Relaxed structures from a DFT study of an O vacancy holding one H in amorphous In-Ga-Zn oxide (In:Ga:Zn = 3:1:1)

They can include metastable forms and reference structures, such as a clean host or a free molecule. Learned potentials proposed many of the starting structures, and made any amorphous part.

A periodic cell (Ga14HIn42O97Zn14, charge +1), relaxed in r2SCAN:
168
Lattice="13.0672 0 0 0 13.0672 0 0 0 13.0672" pbc="T T T"
Ga 5.649 1.996 0.034
In 9.237 3.012 0.037
O 3.588 5.31 0.065
O 3.761 10.982 0.188
Ga 0.022 8.633 0.341
O 6.524 9.448 0.431
O 0.212 10.405 0.439
Ga 12.733 3.818 0.575
O 7.108 2.894 0.762
O 1.366 3.049 0.819
O 6.619 6.525 0.836
O 11.938 2.104 0.901
O 9.355 1.194 1.142
In 2.482 7.123 1.057
O 5.715 0.607 1.197
In 7.952 8.153 1.289
Zn 4.28 12.412 1.328
O 2.523 0.254 1.381
O 9.278 4.524 1.391
In 4.626 9.486 1.369
In 9.809 11.222 1.47
In 3.01 4 1.633
In 7.26 4.799 1.634
In 0.454 12.212 1.618
O 11.994 4.913 1.878
O 0.53 7.879 1.898
O 11.373 12.424 2.042
In 7.54 0.867 2.115
Ga 10.972 1.156 2.173
O 9.571 9.292 2.171
O 8.009 11.83 2.409
O 2.143 5.669 2.5
O 3.147 8.519 2.584
Ga 10.184 5.28 2.764
O 8.666 6.747 2.843
O 4.99 11.128 2.763
O 3.774 2.767 3.032
O 6.712 8.789 3.033
In 0.144 6.174 3.135
Zn 1.205 9.258 3.141
Ga 6.787 10.624 3.113
O 0.427 0.714 3.22
In 2.486 1.137 3.303
O 0.998 11.082 3.276
O 6.477 4.81 3.478
O 10.928 1.934 3.805
O 11.173 6.511 3.89
O 7.666 1.521 4.025
In 9.813 8.189 3.985
In 6.85 6.848 4.194
O 9.52 4.409 4.323
In 12.893 2.418 4.448
O 0.171 4.538 4.531
O 0.912 7.772 4.498
Zn 0.271 12.198 4.618
O 3.698 0.232 4.699
In 3.047 7.795 4.666
In 7.567 3.612 4.835
Zn 4.18 3.017 4.858
O 4.891 6.982 4.855
O 6.574 11.15 4.92
In 4.355 11.371 4.857
O 11.19 9.29 5.071
Zn 7.325 13.011 5.069
O 1.731 2.042 5.205
O 3.205 9.743 5.336
O 8.136 8.049 5.527
O 11.765 12.796 5.539
In 11.107 5.016 5.561
In 10.231 1.397 5.8
O 5.811 2.83 5.781
O 9.113 12.67 5.844
In 10.514 11.073 5.862
O 6.945 5.505 6.033
Zn 12.658 8.207 5.957
O 3.335 4.225 6.091
O 11.671 3.035 6.152
In 1.351 5.098 6.181
Zn 7.221 9.681 6.181
O 1.12 11.967 6.434
In 2.477 0.612 6.585
O 8.395 2.565 6.619
In 4.787 5.811 6.555
O 12.566 6.233 6.592
O 2.631 6.741 6.598
O 6.661 0.112 6.956
O 3.699 11.914 7.01
In 2.333 10.317 7.144
Ga 6.587 1.953 7.157
O 8.82 10.341 7.164
O 9.853 5.549 7.285
In 7.898 6.728 7.394
O 0.698 9.016 7.446
O 5.919 10.073 7.544
Zn 8.335 12.22 7.633
In 12.535 12.715 7.644
O 11.35 11.045 7.748
Zn 8.892 3.979 7.832
Zn 5.419 11.924 7.811
O 10.982 1.116 7.874
O 3.615 1.847 7.883
Zn 12.405 2.609 7.915
Ga 3.233 3.651 7.978
O 0.803 1.232 8.065
O 1.424 4.088 8.072
O 5.676 7.254 8.091
Zn 1.779 7.443 8.219
O 11.142 8.278 8.156
O 4.625 4.793 8.378
In 11.595 6.232 8.469
Ga 9.596 9.264 8.455
O 3.167 8.867 8.606
Ga 5.037 8.924 8.633
O 6.219 2.285 8.898
In 12.463 9.787 8.916
O 8.446 7.94 8.985
O 7.466 5.278 9.085
O 11.905 4.021 9.214
Zn 9.827 1.168 9.377
O 8.465 12.799 9.441
O 9.207 3.011 9.482
O 0.484 6.512 9.469
Ga 5.448 6.011 9.562
O 0.233 11.901 9.621
O 5.098 12.572 9.59
Zn 1.274 0.559 9.835
In 4.389 1.519 9.785
O 10.055 10.155 10.015
In 0.814 3.957 10.135
O 2.977 3.379 10.259
In 7.185 3.488 10.31
O 10.623 6.032 10.423
O 5.102 9.623 10.423
Ga 10.417 4.113 10.466
O 3.875 6.585 10.565
In 8.496 6.513 10.692
O 2.331 10.364 10.848
In 6.811 12.828 10.755
O 6.507 7.22 10.858
O 12.555 9.249 10.901
Ga 9.57 11.707 10.939
O 10.468 0.256 10.991
O 2.934 0.423 10.978
O 0.574 2.005 11.034
In 3.042 8.445 11.01
O 5.565 4.647 11.16
In 4.017 11.504 11.241
O 6.273 1.735 11.375
In 12.748 6.699 11.389
In 6.925 9.308 11.475
O 7.843 11.194 11.464
Ga 3.834 4.183 11.641
O 8.596 4.478 11.585
In 0.523 11.076 11.551
In 10.542 9.079 11.793
O 10.895 3.061 11.869
In 11.934 1.202 12.034
O 0.134 4.762 12.024
H 5.519 12.357 12.084
O 8.701 8.143 12.157
O 1.358 7.709 12.347
In 5.253 6.55 12.393
O 10.359 10.993 12.572
In 2.043 1.409 12.691
O 0.409 12.939 12.657
O 3.953 2.682 12.88
O 11.612 7.667 12.874
O 3.978 8.095 12.97

A periodic cell (Ga14HIn42O97Zn14, charge +1), relaxed in HSE06:
168
Lattice="13.0672 0 0 0 13.0672 0 0 0 13.0672" pbc="T T T"
O 3.611 5.335 0.08
Ga 0.019 8.605 0.306
O 0.19 10.38 0.433
O 6.537 9.482 0.478
Ga 12.742 3.771 0.584
O 1.404 3.045 0.783
O 6.609 6.53 0.849
O 5.863 0.526 0.879
O 11.998 2.055 0.935
O 6.978 2.963 0.974
In 2.491 7.095 1.043
O 9.31 1.226 1.188
O 9.279 4.437 1.344
In 7.933 8.15 1.3
In 4.598 9.547 1.291
Zn 4.349 12.507 1.291
O 2.561 0.237 1.401
In 9.729 11.23 1.54
In 3.068 3.96 1.618
In 0.365 12.196 1.636
In 7.309 4.862 1.712
O 12.012 4.865 1.884
O 0.537 7.832 1.854
O 11.311 12.435 2.03
In 7.474 0.895 2.092
Ga 10.912 1.178 2.158
O 9.535 9.29 2.215
O 2.147 5.626 2.458
O 3.15 8.545 2.539
O 7.957 11.847 2.474
Ga 10.189 5.209 2.71
O 4.958 11.136 2.73
O 8.658 6.701 2.81
O 3.732 2.758 3.102
In 0.165 6.135 3.102
O 6.725 8.768 3.065
Zn 1.2 9.226 3.08
Ga 6.75 10.598 3.109
O 0.448 0.681 3.238
O 0.93 11.039 3.248
In 2.486 1.114 3.333
O 6.494 4.806 3.541
O 10.955 1.881 3.829
O 11.176 6.475 3.838
O 7.528 1.495 4.018
In 9.793 8.136 3.973
In 6.837 6.833 4.229
O 9.526 4.385 4.308
In 12.893 2.401 4.458
O 0.181 4.517 4.54
O 0.948 7.738 4.452
In 3.063 7.813 4.643
Zn 0.293 12.171 4.624
O 3.66 0.182 4.739
Zn 4.282 3.028 4.883
In 7.569 3.572 4.865
O 4.873 6.971 4.872
O 6.519 11.109 4.925
In 4.359 11.353 4.851
O 11.176 9.226 5.07
Zn 7.323 12.965 5.069
O 1.683 1.986 5.247
O 3.222 9.745 5.354
In 11.142 5.024 5.497
O 8.147 7.987 5.52
O 11.762 12.702 5.555
In 10.277 1.284 5.777
O 9.126 12.59 5.789
O 5.853 2.805 5.918
Zn 12.691 8.183 5.902
In 10.523 10.985 5.893
O 3.341 4.219 6.084
O 6.91 5.477 6.053
O 11.627 3.044 6.163
In 1.356 5.093 6.183
Zn 7.204 9.615 6.195
O 1.125 11.946 6.436
In 2.468 0.586 6.613
O 8.454 2.45 6.586
In 4.771 5.832 6.594
O 12.569 6.229 6.578
O 2.615 6.731 6.588
O 6.679 0.051 6.999
In 2.338 10.316 7.149
O 8.82 10.274 7.148
O 3.68 11.922 7.121
Ga 6.663 1.885 7.246
O 9.908 5.472 7.267
In 7.946 6.562 7.414
O 0.692 9.03 7.405
O 5.91 10.051 7.567
Zn 8.381 12.153 7.594
In 12.535 12.674 7.639
Zn 9.398 3.692 7.68
O 11.031 1.116 7.85
O 11.308 11.035 7.803
O 3.617 1.848 7.913
Zn 12.465 2.615 7.893
Ga 3.23 3.654 7.941
Zn 5.418 11.892 7.89
O 0.808 1.193 8.07
O 1.424 4.074 8.081
O 5.609 7.24 8.097
Zn 1.763 7.454 8.198
O 11.132 8.285 8.213
O 4.619 4.753 8.398
In 11.612 6.242 8.465
Ga 9.563 9.23 8.487
O 3.14 8.881 8.622
Ga 5.019 8.9 8.648
O 8.473 7.831 8.924
In 12.482 9.761 8.895
O 6.36 2.035 9.074
O 11.929 4.009 9.241
O 7.321 5.355 9.161
O 8.595 12.819 9.345
Zn 9.962 1.168 9.427
O 9.297 3.033 9.452
O 0.456 6.6 9.47
Ga 5.468 6.002 9.573
O 0.271 11.825 9.573
O 5.147 12.562 9.737
In 4.181 1.484 9.828
Zn 1.158 0.516 9.863
O 9.752 10.116 10.093
In 7.285 3.559 10.248
In 0.805 3.884 10.174
O 2.918 3.364 10.362
O 10.668 6.064 10.413
O 5.075 9.633 10.414
In 6.949 0.235 10.501
Ga 10.428 4.153 10.541
O 3.899 6.553 10.582
In 8.462 6.592 10.719
O 6.485 7.327 10.895
O 12.439 9.368 10.901
O 2.275 10.269 10.949
O 10.546 0.142 10.981
O 2.798 0.295 10.985
In 3 8.365 11.008
Ga 9.398 11.732 10.972
O 0.52 1.956 11.067
In 3.961 11.434 11.077
O 5.593 4.588 11.2
H 5.166 1.444 11.362
In 12.684 6.642 11.385
O 7.565 11.499 11.403
O 8.666 4.607 11.519
In 6.897 9.473 11.52
In 0.484 11.085 11.552
O 7.4 1.91 11.71
Ga 3.865 4.159 11.696
In 10.496 9.125 11.818
O 10.778 2.986 11.9
O 0.06 4.711 12.013
In 11.877 1.189 12.088
O 8.655 8.211 12.178
O 1.323 7.65 12.318
In 5.272 6.566 12.394
O 10.092 10.982 12.619
In 2.031 1.363 12.721
O 0.377 12.913 12.693
O 11.591 7.689 12.833
Ga 5.797 2.052 12.936
O 4.02 2.716 12.975
In 8.991 2.929 12.991
O 3.954 8.112 12.958
O 4.133 11.13 13.063

A periodic cell (Ga14HIn42O97Zn14, charge +1), relaxed in r2SCAN:
168
Lattice="13.0672 0 0 0 13.0672 0 0 0 13.0672" pbc="T T T"
In 9.213 3.169 0.024
O 4.257 11.166 0.032
Ga 5.643 2.056 0.07
O 3.614 5.349 0.096
Ga 13.063 8.612 0.354
O 6.609 9.529 0.443
O 7.07 3.104 0.512
O 0.196 10.385 0.456
Ga 12.752 3.823 0.577
H 8.351 12.434 0.611
O 12.014 2.1 0.912
O 1.389 3.073 0.851
O 6.561 6.596 0.857
In 2.506 7.158 1.074
O 5.766 0.679 1.222
O 9.347 1.589 1.343
O 9.243 4.791 1.256
In 7.952 8.168 1.287
In 4.698 9.535 1.346
O 2.539 0.219 1.399
In 9.605 11.303 1.397
Zn 4.329 12.491 1.389
In 7.209 4.848 1.609
In 0.321 12.206 1.638
In 3.034 4.021 1.662
O 11.988 4.908 1.872
O 0.537 7.874 1.902
O 11.254 12.478 1.966
In 7.648 0.633 2.067
O 9.533 9.347 2.142
Ga 10.968 1.229 2.181
O 2.177 5.702 2.528
O 3.159 8.588 2.563
Ga 10.157 5.323 2.723
O 4.966 11.145 2.791
O 8.633 6.797 2.875
O 6.593 8.739 3.01
O 8.029 11.783 3.024
O 3.746 2.756 3.069
In 0.148 6.168 3.116
Zn 1.202 9.259 3.142
O 0.421 0.7 3.223
In 2.473 1.118 3.322
Ga 6.716 10.535 3.294
O 0.96 11.077 3.265
O 6.469 4.76 3.463
O 10.972 1.939 3.847
O 11.166 6.529 3.856
O 7.582 1.465 3.955
In 9.794 8.228 3.963
In 6.831 6.813 4.196
O 9.515 4.405 4.26
In 12.909 2.417 4.465
O 0.186 4.533 4.512
O 0.926 7.757 4.489
In 3.052 7.777 4.638
Zn 0.312 12.195 4.637
O 3.663 0.221 4.753
In 7.58 3.506 4.754
O 4.861 6.913 4.833
Zn 4.253 2.975 4.869
In 4.291 11.356 4.89
Zn 7.399 12.86 4.947
O 11.217 9.264 5.044
O 6.408 11.011 5.087
O 1.703 2.003 5.252
O 3.183 9.707 5.377
In 11.122 5.022 5.492
O 8.11 8.008 5.527
O 11.8 12.775 5.551
In 10.288 1.34 5.79
O 5.852 2.804 5.841
In 10.547 11.04 5.83
O 9.158 12.63 5.804
Zn 12.666 8.181 5.937
O 6.92 5.451 6
O 3.339 4.172 6.088
O 11.666 3.07 6.175
In 1.362 5.074 6.168
Zn 7.173 9.579 6.275
O 1.136 11.939 6.449
O 8.463 2.463 6.543
In 2.491 0.595 6.638
In 4.783 5.772 6.559
O 12.574 6.214 6.572
O 2.633 6.705 6.605
O 6.681 0.018 6.929
Ga 6.671 1.853 7.134
O 8.845 10.276 7.095
O 3.687 11.885 7.104
In 2.315 10.287 7.176
O 9.876 5.479 7.261
In 7.916 6.597 7.369
O 0.689 8.98 7.443
Zn 8.363 12.135 7.538
Zn 9.233 3.757 7.698
O 5.987 10.051 7.723
O 11.347 11.037 7.743
In 12.557 12.694 7.651
Zn 5.427 11.889 7.842
O 11.073 1.147 7.869
O 3.669 1.821 7.942
Zn 12.519 2.634 7.886
Ga 3.231 3.614 7.962
O 0.856 1.195 8.092
O 1.409 4.027 8.063
O 5.595 7.23 8.074
O 11.136 8.253 8.13
Zn 1.775 7.407 8.214
O 4.635 4.722 8.389
Ga 9.575 9.222 8.423
In 11.613 6.213 8.453
O 3.126 8.853 8.662
Ga 5.007 8.882 8.688
O 6.409 2.038 8.947
O 8.445 7.87 8.904
In 12.443 9.755 8.893
O 7.34 5.335 9.119
O 11.909 4.021 9.212
O 8.647 12.783 9.287
Zn 9.961 1.17 9.387
O 9.237 2.999 9.452
O 0.501 6.48 9.472
Ga 5.44 5.996 9.553
O 0.206 11.891 9.638
O 5.101 12.552 9.699
Zn 1.238 0.542 9.887
In 4.342 1.544 9.882
O 9.937 10.115 10.003
In 7.182 3.532 10.23
In 0.815 3.951 10.156
O 2.969 3.374 10.306
In 6.962 0.033 10.4
O 10.636 6.069 10.402
Ga 10.413 4.146 10.463
O 5.019 9.618 10.46
O 3.855 6.55 10.582
In 8.456 6.565 10.66
O 6.468 7.31 10.843
O 12.516 9.216 10.873
O 2.906 0.392 11.021
In 2.982 8.409 11.014
O 2.246 10.328 10.97
Ga 9.518 11.687 10.954
O 10.39 0.279 11.067
O 0.556 1.998 11.063
In 3.943 11.469 11.125
O 5.567 4.64 11.155
O 7.674 11.38 11.318
O 6.071 1.659 11.371
In 12.728 6.689 11.383
O 8.622 4.526 11.471
In 6.889 9.416 11.477
In 0.411 11.068 11.57
Ga 3.833 4.216 11.673
In 10.521 9.041 11.767
O 10.896 3.104 11.883
O 0.153 4.765 12.031
In 11.896 1.216 12.068
O 8.66 8.172 12.123
In 5.248 6.602 12.375
O 1.339 7.689 12.359
O 10.346 10.946 12.511
In 2.021 1.401 12.748
O 0.373 12.932 12.679
O 3.929 2.712 12.921
O 11.595 7.649 12.877
O 3.971 8.165 12.967

A periodic cell (Ga14HIn42O97Zn14, charge +1), relaxed in HSE06:
168
Lattice="13.0672 0 0 0 13.0672 0 0 0 13.0672" pbc="T T T"
In 9.201 3.189 0.017
O 4.292 11.183 0.025
Ga 5.674 2.063 0.057
O 3.622 5.337 0.084
Ga 0.007 8.61 0.319
O 0.193 10.382 0.44
O 7.07 3.143 0.495
O 6.59 9.497 0.464
Ga 12.775 3.82 0.587
H 8.38 12.435 0.637
O 1.404 3.06 0.818
O 6.566 6.583 0.846
O 12.004 2.115 0.895
In 2.497 7.154 1.067
O 5.81 0.685 1.203
O 9.338 1.614 1.34
O 9.248 4.792 1.26
In 7.936 8.156 1.312
In 4.674 9.549 1.331
O 2.576 0.239 1.402
In 9.611 11.28 1.428
Zn 4.363 12.505 1.389
In 3.03 4.015 1.636
In 7.22 4.859 1.618
In 0.289 12.197 1.639
O 12.005 4.901 1.873
O 0.53 7.864 1.873
O 11.24 12.494 1.95
In 7.674 0.607 2.064
Ga 10.958 1.245 2.167
O 9.517 9.33 2.162
O 2.146 5.682 2.473
O 3.149 8.587 2.553
Ga 10.153 5.324 2.73
O 4.966 11.125 2.789
O 8.629 6.788 2.891
O 6.612 8.721 3.041
O 8.021 11.759 3.023
O 3.714 2.784 3.074
In 0.149 6.166 3.108
Zn 1.198 9.253 3.104
O 0.433 0.703 3.213
In 2.474 1.129 3.315
Ga 6.709 10.517 3.302
O 0.897 11.063 3.251
O 6.509 4.756 3.473
O 7.605 1.443 3.938
O 10.995 1.911 3.85
O 11.166 6.525 3.852
In 9.778 8.218 3.975
In 6.825 6.806 4.226
O 9.533 4.393 4.26
In 12.913 2.425 4.467
O 0.191 4.539 4.529
O 0.936 7.752 4.463
In 3.052 7.803 4.639
Zn 0.314 12.207 4.635
O 3.623 0.193 4.734
In 7.602 3.471 4.728
O 4.838 6.903 4.822
Zn 4.264 3.044 4.857
In 4.294 11.36 4.886
Zn 7.417 12.85 4.955
O 11.184 9.257 5.064
O 6.396 11.011 5.088
O 1.69 1.995 5.245
O 3.183 9.723 5.373
In 11.134 5.022 5.486
O 8.111 8.006 5.538
O 11.793 12.742 5.567
In 10.302 1.304 5.781
O 5.872 2.79 5.801
O 9.167 12.611 5.821
Zn 12.676 8.181 5.914
In 10.548 11.021 5.879
O 6.889 5.48 6.018
O 3.333 4.199 6.095
O 11.648 3.064 6.169
In 1.357 5.091 6.187
Zn 7.177 9.586 6.297
O 1.139 11.96 6.449
O 8.471 2.45 6.515
In 2.486 0.605 6.625
In 4.762 5.82 6.579
O 12.564 6.217 6.572
O 2.614 6.727 6.597
O 6.691 0.035 6.938
Ga 6.674 1.869 7.125
O 8.845 10.282 7.132
O 3.683 11.903 7.093
In 2.314 10.312 7.163
O 9.888 5.465 7.252
In 7.932 6.569 7.373
O 0.684 9.016 7.419
Zn 8.365 12.152 7.567
Zn 9.31 3.707 7.659
O 5.978 10.067 7.734
In 12.563 12.692 7.66
O 11.355 11.046 7.781
Zn 5.421 11.908 7.836
O 11.057 1.129 7.865
O 3.637 1.831 7.946
Zn 12.492 2.621 7.883
Ga 3.232 3.63 7.961
O 0.841 1.201 8.085
O 1.421 4.058 8.083
O 5.564 7.259 8.091
Zn 1.771 7.451 8.207
O 11.129 8.262 8.157
O 4.608 4.761 8.389
Ga 9.564 9.213 8.449
In 11.606 6.226 8.451
O 3.113 8.906 8.663
Ga 4.994 8.909 8.702
O 6.361 2.106 8.919
O 8.454 7.839 8.895
In 12.452 9.742 8.89
O 7.316 5.364 9.127
O 11.923 4.009 9.217
O 8.607 12.798 9.331
Zn 9.955 1.157 9.404
O 9.234 2.998 9.427
O 0.461 6.556 9.456
Ga 5.433 6.02 9.556
O 0.269 11.881 9.621
O 5.11 12.558 9.71
Zn 1.259 0.538 9.874
In 4.362 1.547 9.861
O 9.89 10.1 10.031
In 7.182 3.554 10.194
In 0.815 3.89 10.159
O 2.972 3.366 10.319
Ga 10.405 4.135 10.447
O 10.629 6.047 10.384
O 5.03 9.633 10.476
In 6.948 13.058 10.468
O 3.869 6.595 10.586
In 8.449 6.565 10.665
O 6.474 7.321 10.867
O 12.499 9.283 10.875
O 10.467 0.213 11.036
O 2.93 0.402 11.016
In 2.994 8.422 11.034
O 2.267 10.329 11.027
Ga 9.519 11.67 10.987
O 0.561 1.969 11.068
O 5.563 4.647 11.142
In 3.947 11.476 11.128
O 6.096 1.656 11.358
O 8.616 4.525 11.447
In 12.737 6.654 11.373
O 7.676 11.363 11.363
In 6.888 9.403 11.51
In 0.423 11.081 11.562
Ga 3.853 4.189 11.679
O 10.836 3.039 11.839
In 10.516 9.035 11.771
O 0.129 4.731 12.008
In 11.903 1.211 12.069
O 8.664 8.161 12.132
O 1.341 7.674 12.341
In 5.246 6.596 12.375
O 10.312 10.913 12.546
In 2.039 1.376 12.747
O 0.381 12.93 12.695
O 11.616 7.642 12.829
O 3.955 2.701 12.923
O 3.966 8.151 12.982
